Relaxed structures: Im-3m Fe(110) on Im-3m Cr(110)

2 cells of Fe(110) on 1 of Cr(110), with [001] along [001]; the film is strained by +3.4% and +3.4% in the plane and −3.7% along its normal. The learned potential PET-MAD placed the film on the substrate, for up to three pairs of terminations. DFT then relaxed up to 6 Å on each side of the interface, with the rest of the substrate held and the rest of the film rigid, and the same atoms of each slab alone.

The interface (Cr12Fe12), relaxed in r2SCAN+rVV10:
24
Lattice="2.9508 0 0 0 4.173 0 0 0 35.84" pbc="T T F"
Cr 1.475 0 6.843
Cr 0 2.087 6.843
Cr 0 0 8.929
Cr 1.475 2.087 8.929
Cr 1.475 0 11.016
Cr 0 2.087 11.016
Cr 2.95 0.001 13.094
Cr 1.475 2.087 13.093
Cr 1.474 0.001 15.175
Cr 2.95 2.088 15.162
Cr 2.949 0.002 17.219
Cr 1.474 2.088 17.244
Fe 1.474 0.004 19.347
Fe 2.949 2.091 19.28
Fe 2.948 0.005 21.241
Fe 1.473 2.092 21.258
Fe 1.473 0.006 23.207
Fe 2.948 2.092 23.204
Fe 2.948 0.006 25.137
Fe 1.472 2.092 25.137
Fe 1.472 0.006 27.082
Fe 2.948 2.092 27.082
Fe 2.948 0.006 29.026
Fe 1.472 2.092 29.026

The strained slab of Im-3m Fe(110) alone (Fe12), relaxed in r2SCAN+rVV10:
12
Lattice="2.9508 0 0 0 4.173 0 0 0 23.04" pbc="T T F"
Fe 1.469 0.006 6.694
Fe 2.944 2.093 6.694
Fe 2.944 0.006 8.586
Fe 1.469 2.093 8.586
Fe 1.469 0.006 10.558
Fe 2.944 2.093 10.558
Fe 2.944 0.006 12.492
Fe 1.469 2.093 12.492
Fe 1.469 0.006 14.436
Fe 2.944 2.093 14.436
Fe 2.944 0.006 16.381
Fe 1.469 2.093 16.381
